Relaxed structures: I4/mmm MoSi2(110) on Pm-3m Cu3Au(111)

4 cells of MoSi2(110) on 3 of Cu3Au(111), with [1-1-1] along [1-21]; the film is strained by +1.1% and +0.9% in the plane and −0.2% along its normal. The learned potential PET-MAD placed the film on the substrate, for up to three pairs of terminations. DFT then relaxed up to 6 Å on each side of the interface, with the rest of the substrate held and the rest of the film rigid, and the same atoms of each slab alone.

The interface (18 Au, 54 Cu, 24 Mo and 48 Si atoms), relaxed in r2SCAN+rVV10:
144
Lattice="0 9.1267 0 -7.9039 -4.5633 0 0 0 38.4" pbc="T T F"
Au -5.267 -3.038 7.147
Au -7.902 1.525 7.147
Au -2.633 1.525 7.147
Cu -7.902 -3.092 7.262
Cu -6.542 -0.732 7.263
Cu -3.995 -0.73 7.262
Cu -1.273 -0.732 7.263
Cu -5.267 1.471 7.262
Cu -6.629 3.833 7.262
Cu -3.907 3.831 7.263
Cu -1.36 3.833 7.262
Cu -2.633 6.034 7.262
Cu -6.573 -3.794 9.346
Cu -5.268 -1.531 9.345
Cu -6.599 0.772 9.347
Cu -3.938 0.769 9.346
Cu -1.329 0.772 9.347
Cu -7.903 3.032 9.345
Cu -2.634 3.032 9.345
Cu -3.964 5.335 9.347
Cu -1.304 5.333 9.346
Au -7.902 -1.519 9.363
Au -2.633 -1.519 9.363
Au -5.267 3.044 9.363
Cu -6.584 -2.281 11.484
Cu -3.956 -2.282 11.483
Au -5.269 0.001 11.481
Cu -2.635 0.004 11.484
Au 0.001 0.002 11.481
Cu -6.59 2.281 11.483
Cu -3.95 2.282 11.484
Cu -1.321 2.281 11.483
Cu -5.269 4.567 11.484
Au -2.634 4.565 11.481
Cu 0 4.567 11.484
Cu -1.315 6.845 11.484
Au -5.28 -3.039 13.613
Cu -6.608 -0.76 13.619
Cu -3.959 -0.756 13.631
Cu -1.336 -0.758 13.617
Cu -5.28 1.532 13.617
Au -2.649 1.528 13.613
Cu -0.011 1.533 13.629
Cu -6.595 3.809 13.621
Cu -3.961 3.811 13.627
Cu -1.322 3.802 13.623
Cu -2.648 6.1 13.616
Au -0.009 6.091 13.614
Cu -5.294 -1.525 15.748
Cu -6.61 0.771 15.749
Cu -1.349 0.772 15.743
Cu -1.336 5.332 15.725
Cu -0.02 7.6 15.745
Cu -6.586 -3.788 15.759
Au -2.646 -1.519 15.793
Cu -3.961 0.782 15.768
Au -5.294 3.05 15.774
Cu -2.651 3.027 15.76
Au -0.022 3.055 15.798
Cu -3.987 5.342 15.766
Au -5.315 0.01 17.843
Au -2.622 4.587 17.829
Au -0.031 9.108 17.823
Cu -6.547 -2.291 17.931
Cu -4.005 -2.311 17.931
Cu -2.636 0.06 17.923
Cu -6.578 2.304 17.937
Cu -3.954 2.262 17.941
Cu -0.024 4.572 17.936
Cu -1.375 2.277 17.954
Cu -5.3 4.587 17.955
Cu -1.343 6.849 17.954
Si -2.614 1.504 20.019
Si -5.241 6.095 20.014
Si -6.582 -0.791 20.052
Si -5.234 1.554 20.06
Si -6.546 3.78 20.058
Si -1.278 3.804 20.056
Si -2.618 6.079 20.059
Si -1.297 8.37 20.051
Mo -7.848 -3.03 20.172
Mo -3.889 -0.751 20.164
Mo -7.847 1.528 20.167
Mo -3.912 3.803 20.188
Mo -5.891 -1.903 22.344
Si -7.216 0.394 22.326
Si -4.565 0.369 22.321
Mo -1.941 0.38 22.344
Si -3.266 2.671 22.323
Si -0.615 2.652 22.329
Si -4.57 4.935 22.325
Mo -1.94 4.943 22.342
Si -7.218 4.957 22.323
Si -3.267 7.238 22.326
Si -0.611 7.215 22.327
Mo -5.896 2.659 22.358
Mo -7.865 -3.038 24.593
Si -6.542 -0.769 24.576
Mo -3.913 -0.757 24.591
Mo -7.868 1.524 24.595
Si -5.238 1.533 24.578
Si -2.59 1.513 24.577
Si -6.543 3.795 24.579
Mo -3.913 3.807 24.592
Si -1.287 3.818 24.577
Si -5.238 6.099 24.577
Si -2.59 6.077 24.578
Si -1.286 8.381 24.575
Si -7.215 -4.164 26.835
Mo -5.889 -1.898 26.835
Si -3.263 -1.882 26.835
Si -7.215 0.4 26.835
Si -4.567 0.369 26.835
Mo -1.937 0.383 26.835
Mo -5.889 2.665 26.835
Si -3.263 2.681 26.835
Si -0.615 2.651 26.835
Si -4.567 4.932 26.835
Mo -1.937 4.947 26.835
Si -0.615 7.214 26.835
Mo -7.863 -3.039 29.05
Si -5.238 -3.025 29.092
Si -6.54 -0.769 29.093
Mo -3.911 -0.758 29.05
Si -1.286 -0.743 29.092
Mo -7.863 1.524 29.05
Si -5.238 1.538 29.092
Si -2.588 1.513 29.093
Si -6.54 3.795 29.093
Mo -3.911 3.806 29.05
Si -1.286 3.82 29.092
Si -2.588 6.076 29.093
Mo -5.884 -1.896 31.225
Mo -1.932 0.385 31.225
Mo -5.884 2.667 31.225
Mo -1.932 4.949 31.225
Si -7.214 -4.158 31.31
Si -3.262 -1.877 31.31
Si -7.214 0.405 31.31
Si -4.556 0.366 31.31
Si -0.604 2.648 31.31
Si -3.262 2.687 31.31
Si -4.556 4.93 31.31
Si -0.604 7.211 31.31

The strained slab of I4/mmm MoSi2(110) alone (24 Mo and 48 Si atoms), relaxed in r2SCAN+rVV10:
72
Lattice="0 9.1267 0 -7.9039 -4.5633 0 0 0 25.6" pbc="T T F"
Si -5.282 -2.982 7.168
Si -6.565 -0.794 7.168
Si -1.33 -0.7 7.168
Si -2.613 1.488 7.168
Si -5.282 1.582 7.168
Si -6.565 3.77 7.168
Si -1.33 3.863 7.168
Si -2.613 6.051 7.168
Mo -7.9 -3.029 7.257
Mo -3.948 -0.747 7.257
Mo -7.9 1.535 7.257
Mo -3.948 3.816 7.257
Si -7.25 -4.152 9.392
Mo -5.924 -1.888 9.436
Si -3.298 -1.871 9.392
Si -7.25 0.411 9.392
Si -4.598 0.377 9.391
Mo -1.972 0.394 9.436
Mo -5.924 2.676 9.436
Si -3.298 2.693 9.392
Si -0.646 2.658 9.391
Si -4.598 4.94 9.391
Mo -1.972 4.957 9.436
Si -0.646 7.222 9.391
Mo -7.9 -3.029 11.669
Si -5.27 -3.021 11.666
Si -6.578 -0.754 11.666
Mo -3.948 -0.747 11.669
Si -1.318 -0.74 11.666
Mo -7.9 1.535 11.669
Si -5.27 1.542 11.666
Si -2.626 1.527 11.666
Si -6.578 3.809 11.666
Mo -3.948 3.816 11.669
Si -1.318 3.824 11.666
Si -2.626 6.09 11.666
Si -7.249 -4.154 13.918
Mo -5.923 -1.888 13.917
Si -3.297 -1.872 13.918
Si -7.249 0.409 13.918
Si -4.602 0.379 13.917
Mo -1.972 0.393 13.917
Mo -5.923 2.675 13.917
Si -3.297 2.691 13.918
Si -0.65 2.661 13.917
Si -4.602 4.942 13.917
Mo -1.972 4.957 13.917
Si -0.65 7.224 13.917
Mo -7.898 -3.029 16.132
Mo -3.946 -0.748 16.132
Mo -7.898 1.534 16.132
Mo -3.946 3.816 16.132
Si -5.273 -3.015 16.175
Si -6.574 -0.759 16.175
Si -1.321 -0.734 16.175
Si -5.273 1.548 16.175
Si -2.622 1.523 16.175
Si -6.574 3.805 16.175
Si -1.321 3.83 16.175
Si -2.622 6.086 16.175
Mo -5.918 -1.886 18.307
Mo -1.966 0.395 18.307
Mo -5.918 2.677 18.307
Mo -1.966 4.959 18.307
Si -7.248 -4.148 18.392
Si -3.296 -1.867 18.392
Si -7.248 0.415 18.392
Si -4.591 0.376 18.392
Si -3.296 2.697 18.392
Si -0.639 2.658 18.392
Si -4.591 4.939 18.392
Si -0.639 7.221 18.392
